Relaxed point defects in Mg3N2 (Ia-3)

Each is one defect in a periodic cell, named by the atoms that it adds and removes. Nearby atoms may have rearranged, and its site needn't be the most stable one. Unless it was free, the lattice is the bulk crystal's, which may come from another functional.

Mg in place of one N atom (Mg49N31, charge +2, atomic moments summing to 0.3 μB), loosely relaxed in r2SCAN:
80
Lattice="0 0 -9.9319 0 9.9319 0 9.9319 0 0" pbc="T T T"
N 7.445 0.351 -9.893
N 2.473 4.665 -9.876
N 7.445 5.296 -9.908
N 4.867 2.412 -9.68
N 0.01 7.489 -9.582
Mg 0.995 3.509 -8.767
Mg 6.516 3.841 -8.763
Mg 1.508 6.164 -8.782
Mg 3.865 8.441 -8.753
Mg 8.394 8.786 -8.781
Mg 8.807 1.524 -8.71
Mg 6.066 6.502 -8.737
Mg 3.192 1.147 -8.488
Mg 6.066 1.114 -8.381
Mg 3.821 3.92 -8.384
Mg 8.752 6.1 -8.379
Mg 1.133 8.855 -8.354
N 4.612 0.021 -7.389
N 7.406 2.496 -7.417
N 0.307 4.966 -7.406
N 5.29 5 -7.444
N 2.469 7.474 -7.431
N 7.417 7.472 -7.417
N 9.539 9.915 -7.388
Mg 3.782 6.066 -6.456
Mg 1.064 1.012 -6.372
Mg 8.735 3.871 -6.448
Mg 6.103 8.84 -6.431
Mg 6.027 3.48 -6.104
Mg 1.086 6.515 -6.097
Mg 8.779 8.418 -6.086
Mg 3.42 8.765 -6.05
Mg 8.344 1.176 -6.032
Mg 3.954 1.524 -6.041
Mg 1.473 3.842 -5.968
Mg 6.467 6.154 -6.042
N 0.011 2.477 -5.226
N 4.935 7.469 -5.229
N 2.471 0.326 -4.935
N 7.44 4.675 -4.94
N 2.465 5.288 -4.909
N 7.397 9.645 -4.893
N 4.994 2.48 -4.576
N 9.91 7.472 -4.617
Mg 6.488 1.21 -3.792
Mg 8.837 3.486 -3.775
Mg 3.482 3.79 -3.845
Mg 8.401 6.158 -3.828
Mg 3.84 6.459 -3.783
Mg 6.073 8.413 -3.768
Mg 1.485 8.761 -3.83
Mg 1.108 1.504 -3.713
Mg 3.8 1.075 -3.546
Mg 6.15 3.898 -3.427
Mg 1.144 6.075 -3.427
Mg 8.744 8.845 -3.411
N 7.488 2.523 -2.469
N 4.653 4.997 -2.459
N 2.443 7.415 -2.459
N 0.29 0.006 -2.427
N 9.632 4.98 -2.449
N 7.423 7.493 -2.431
N 5.163 0.101 -2.315
N 2.595 2.368 -2.304
Mg 3.819 8.601 -1.595
Mg 8.755 1.118 -1.505
Mg 1.176 3.863 -1.477
Mg 6.127 6.102 -1.482
Mg 1.102 8.419 -1.15
Mg 6.299 1.661 -1.092
Mg 3.898 3.634 -1.132
Mg 8.435 3.85 -1.09
Mg 3.41 6.137 -1.062
Mg 8.826 6.517 -1.132
Mg 3.853 1.102 -1.013
Mg 1.317 1.169 -0.976
Mg 6.458 8.809 -1.033
N 9.866 2.522 -0.292
N 4.945 7.441 -0.287
N 2.582 9.71 -0.057

Mg in place of one N atom (Mg49N31, charge +4, atomic moments summing to 0.4 μB), loosely relaxed in r2SCAN:
80
Lattice="0 0 -9.9319 0 9.9319 0 9.9319 0 0" pbc="T T T"
N 7.445 0.353 -9.889
N 2.446 4.669 -9.887
N 7.448 5.291 -9.897
N 4.817 2.401 -9.647
N 0.012 7.485 -9.584
Mg 0.889 3.652 -8.832
Mg 6.543 3.836 -8.751
Mg 1.516 6.202 -8.788
Mg 3.867 8.414 -8.753
Mg 8.407 8.785 -8.8
Mg 8.801 1.528 -8.717
Mg 6.071 6.5 -8.74
Mg 3.357 1.123 -8.546
Mg 3.862 4.033 -8.528
Mg 6.113 1.087 -8.38
Mg 8.752 6.117 -8.38
Mg 1.142 8.839 -8.377
N 4.627 0.01 -7.391
N 9.597 0.016 -7.412
N 7.405 2.487 -7.416
N 0.303 4.976 -7.384
N 5.264 4.965 -7.433
N 2.479 7.477 -7.433
N 7.424 7.477 -7.42
Mg 8.696 3.88 -6.457
Mg 3.787 6.066 -6.448
Mg 6.116 8.818 -6.425
Mg 1.018 0.937 -6.238
Mg 6.044 3.483 -6.092
Mg 1.096 6.552 -6.104
Mg 8.789 8.422 -6.09
Mg 8.325 1.184 -6.035
Mg 4.069 1.362 -5.975
Mg 6.471 6.153 -6.03
Mg 3.423 8.717 -6.036
Mg 1.328 3.913 -5.862
N 0.006 2.462 -5.218
N 4.941 7.459 -5.234
N 2.494 0.325 -4.945
N 7.439 4.67 -4.941
N 2.475 5.272 -4.928
N 7.398 9.649 -4.908
N 4.974 2.488 -4.603
N 9.922 7.483 -4.623
Mg 6.489 1.207 -3.786
Mg 8.816 3.485 -3.77
Mg 3.485 3.797 -3.848
Mg 8.402 6.161 -3.831
Mg 3.851 6.459 -3.782
Mg 6.082 8.407 -3.771
Mg 1.487 8.762 -3.817
Mg 1.102 1.518 -3.671
Mg 3.791 1.089 -3.529
Mg 6.15 3.909 -3.424
Mg 1.143 6.083 -3.427
Mg 8.745 8.843 -3.412
N 7.474 2.522 -2.46
N 4.646 4.992 -2.462
N 9.632 4.971 -2.459
N 2.448 7.422 -2.461
N 0.293 0.01 -2.426
N 7.422 7.494 -2.431
N 5.154 0.115 -2.31
N 2.589 2.365 -2.309
Mg 3.833 8.594 -1.599
Mg 8.74 1.107 -1.507
Mg 1.174 3.854 -1.516
Mg 6.127 6.099 -1.483
Mg 3.885 3.622 -1.17
Mg 1.085 8.411 -1.161
Mg 6.284 1.654 -1.084
Mg 8.427 3.849 -1.094
Mg 3.409 6.137 -1.079
Mg 8.824 6.515 -1.137
Mg 3.83 1.097 -1.039
Mg 1.301 1.163 -0.977
Mg 6.462 8.806 -1.033
N 9.88 2.518 -0.271
N 4.937 7.433 -0.284
N 2.559 9.749 -0.001

Mg in place of one N atom (Mg49N31, charge -2, atomic moments summing to 0.4 μB), relaxed in r2SCAN:
80
Lattice="0 0 -9.9319 0 9.9319 0 9.9319 0 0" pbc="T T T"
N 5.16 2.536 -9.719
N 9.924 7.518 -9.612
Mg 3.849 0.985 -9.191
Mg 0.645 3.901 -8.916
Mg 6.529 3.825 -8.824
Mg 1.542 6.29 -8.79
Mg 6.085 6.482 -8.771
Mg 3.889 8.332 -8.766
Mg 8.436 8.814 -8.794
Mg 8.962 1.601 -8.69
Mg 6.275 1.128 -8.398
Mg 3.784 3.818 -8.436
Mg 8.738 6.198 -8.393
Mg 1.24 8.959 -8.363
Mg 1.812 1.907 -8.135
N 5.297 4.995 -7.485
N 4.795 9.869 -7.527
N 7.453 2.507 -7.417
N 0.205 5.197 -7.367
N 2.512 7.478 -7.41
N 7.415 7.457 -7.443
N 9.53 9.847 -7.352
Mg 8.775 3.847 -6.479
Mg 3.771 6.012 -6.493
Mg 6.154 8.801 -6.476
Mg 3.862 1.5 -6.195
Mg 6.008 3.437 -6.162
Mg 0.988 0.79 -6.086
Mg 8.348 1.17 -6.051
Mg 1.462 3.788 -6.092
Mg 6.468 6.12 -6.084
Mg 1.114 6.548 -6.094
Mg 8.775 8.366 -6.095
Mg 3.478 8.769 -6.075
N 4.976 7.429 -5.264
N 9.873 2.4 -5.113
N 7.432 4.664 -4.961
N 2.453 5.299 -4.944
N 7.433 9.599 -4.933
N 2.536 0.235 -4.826
N 4.994 2.444 -4.634
N -0.001 7.485 -4.612
Mg 6.488 1.156 -3.854
Mg 3.434 3.762 -3.925
Mg 8.415 6.145 -3.859
Mg 8.801 3.456 -3.779
Mg 3.855 6.455 -3.811
Mg 6.082 8.402 -3.785
Mg 1.539 8.743 -3.774
Mg 1.117 1.542 -3.639
Mg 6.117 3.84 -3.468
Mg 3.83 1.104 -3.424
Mg 1.165 6.075 -3.447
Mg 8.78 8.841 -3.418
N 2.519 2.498 -2.47
N 7.448 2.484 -2.518
N 4.662 4.96 -2.494
N 9.61 4.999 -2.501
N 2.501 7.408 -2.497
N 7.46 7.45 -2.476
N 5.313 9.917 -2.458
N 0.339 9.914 -2.414
Mg 1.174 3.861 -1.57
Mg 3.847 8.746 -1.567
Mg 8.814 1.135 -1.503
Mg 6.149 6.066 -1.523
Mg 6.176 1.524 -1.197
Mg 3.86 3.439 -1.157
Mg 8.368 3.829 -1.173
Mg 8.851 6.507 -1.16
Mg 3.453 6.134 -1.121
Mg 1.15 8.404 -1.139
Mg 6.518 8.764 -1.085
Mg 1.605 1.204 -0.975
N 9.858 2.573 -0.433
N 5.013 7.412 -0.331
N 2.591 9.459 -0.088
N 7.518 0.324 -0.008
N 2.397 4.778 -0.024
N 7.493 5.306 0.001

One Mg vacancy (Mg95N64, charge -2), relaxed in r2SCAN:
159
Lattice="-9.9319 -9.9319 0 -9.9319 0 -9.9319 0 -9.9319 -9.9319" pbc="T T T"
Mg -11.437 -11.099 -18.755
Mg -13.804 -13.394 -18.695
Mg -16.11 -16.046 -18.339
N -17.511 -17.341 -17.507
N -14.61 -14.911 -17.386
N -12.417 -12.424 -17.38
N -10.224 -9.936 -17.375
Mg -16.068 -13.799 -16.414
Mg -13.717 -11.043 -16.411
Mg -8.623 -8.812 -16.405
Mg -13.928 -16.531 -16.065
Mg -11.022 -11.445 -16.066
Mg -18.313 -16.095 -16.041
Mg -13.392 -13.774 -16.006
Mg -11.381 -8.764 -16
N -14.893 -12.415 -15.208
N -9.921 -7.435 -15.197
N -12.396 -15.197 -14.893
N -17.372 -14.591 -14.908
N -12.405 -10.236 -14.9
N -7.564 -9.72 -14.862
N -9.949 -12.438 -14.584
N -14.81 -17.321 -14.439
Mg -13.372 -18.664 -13.789
Mg -16.371 -16.099 -13.828
Mg -11.443 -13.728 -13.797
Mg -8.442 -11.145 -13.792
Mg -13.372 -8.76 -13.795
Mg -11.032 -16.404 -13.728
Mg -15.995 -13.4 -13.731
Mg -13.79 -11.446 -13.729
Mg -6.112 -8.835 -13.674
Mg -8.825 -8.465 -13.744
Mg -11.014 -6.477 -13.724
Mg -13.706 -15.983 -13.373
Mg -18.682 -13.804 -13.391
Mg -8.762 -13.805 -13.387
Mg -11.104 -11.04 -13.379
N -12.372 -17.374 -12.392
N -15.202 -14.876 -12.404
N -10.234 -14.891 -12.413
N -17.379 -12.416 -12.418
N -12.414 -12.412 -12.412
N -7.457 -12.425 -12.406
N -9.647 -9.952 -12.389
N -14.587 -9.93 -12.419
N -4.65 -9.935 -12.446
N -12.412 -7.444 -12.414
N -7.467 -7.448 -12.443
N -10.239 -4.958 -12.41
Mg -8.756 -15.995 -11.454
Mg -6.141 -10.997 -11.491
Mg -8.76 -6.08 -11.461
Mg -11.083 -18.748 -11.437
Mg -13.729 -13.788 -11.443
Mg -16.066 -11.031 -11.438
Mg -11.099 -8.832 -11.437
Mg -11.03 -13.38 -11.103
Mg -18.751 -11.434 -11.09
Mg -8.828 -11.441 -11.099
Mg -8.407 -8.763 -11.068
Mg -13.796 -8.418 -11.091
Mg -3.868 -8.414 -11.133
Mg -6.069 -6.496 -11.143
Mg -11.034 -3.453 -11.098
Mg -11.434 -16.063 -11.036
Mg -16.4 -13.736 -11.044
Mg -6.475 -13.713 -11.043
Mg -13.388 -11.099 -11.029
Mg -3.457 -11.09 -11.048
Mg -11.445 -6.134 -11.03
N -9.937 -17.37 -10.258
N -14.891 -12.434 -10.267
N -4.96 -12.405 -10.249
N -9.932 -7.446 -10.238
N -7.457 -15.173 -9.96
N -12.405 -14.579 -9.933
N -17.378 -10.25 -9.92
N -7.442 -10.23 -9.938
N -12.398 -9.625 -9.943
N -2.475 -9.625 -9.933
N -7.452 -5.276 -9.939
N -12.42 -4.663 -9.927
N -9.928 -12.404 -9.627
N -14.893 -7.449 -9.614
N -4.958 -7.441 -9.633
N -9.937 -2.486 -9.627
Mg -8.867 -16.375 -8.797
Mg -8.414 -13.715 -8.833
Mg -13.784 -13.361 -8.76
Mg -15.999 -11.483 -8.791
Mg -6.063 -11.433 -8.782
Mg -11.438 -11.096 -8.825
Mg -6.468 -8.751 -8.839
Mg -11.042 -8.415 -8.764
Mg -1.066 -8.422 -8.753
Mg -8.828 -6.475 -8.769
Mg -13.408 -6.145 -8.813
Mg -3.445 -6.123 -8.835
Mg -8.422 -3.795 -8.829
Mg -16.389 -8.795 -8.626
Mg -11.093 -13.784 -8.42
Mg -8.757 -11.024 -8.425
Mg -13.733 -8.858 -8.419
Mg -3.776 -8.822 -8.43
Mg -6.13 -6.05 -8.433
Mg -11.103 -3.863 -8.42
Mg -8.751 -1.1 -8.411
N -15.101 -10.1 -7.596
N -9.631 -14.865 -7.452
N -7.442 -12.403 -7.454
N -5.262 -9.925 -7.455
N -7.442 -7.443 -7.451
N -2.466 -7.44 -7.452
N -4.654 -4.95 -7.452
N -7.459 -2.485 -7.458
N -12.379 -12.428 -7.441
N -10.229 -9.925 -7.448
N -12.421 -7.46 -7.447
N -9.633 -4.971 -7.447
Mg -13.705 -11.051 -6.498
Mg -8.759 -8.819 -6.473
Mg -11.138 -6.067 -6.471
Mg -1.142 -6.064 -6.47
Mg -6.125 -3.794 -6.477
Mg -8.824 -13.396 -6.135
Mg -11.018 -11.442 -6.129
Mg -6.469 -11.1 -6.076
Mg -11.447 -8.76 -6.069
Mg -6.062 -8.415 -6.14
Mg -3.846 -6.47 -6.139
Mg -8.428 -6.124 -6.072
Mg -3.444 -3.793 -6.065
Mg -8.817 -3.437 -6.135
Mg -6.418 -0.976 -6.115
N -9.925 -7.45 -5.27
N -4.941 -2.471 -5.264
N -12.385 -10.238 -4.962
N -7.439 -9.622 -4.967
N -2.473 -5.27 -4.963
N -7.443 -4.652 -4.969
N -9.917 -12.414 -4.653
N -4.956 -7.445 -4.664
Mg -8.41 -11.102 -3.856
Mg -6.467 -6.121 -3.861
Mg -1.502 -3.792 -3.86
Mg -8.825 -8.42 -3.78
Mg -6.068 -3.428 -3.805
Mg -3.844 -1.492 -3.807
Mg -6.127 -8.82 -3.454
Mg -3.787 -6.064 -3.456
Mg -11.09 -11.028 -3.448
N -9.608 -9.93 -2.476
N -7.437 -7.443 -2.484
N -5.264 -4.958 -2.487
N -2.47 -2.481 -2.481
Mg -3.793 -3.854 -1.514
Mg -6.067 -6.472 -1.15
Mg -8.384 -8.746 -1.053
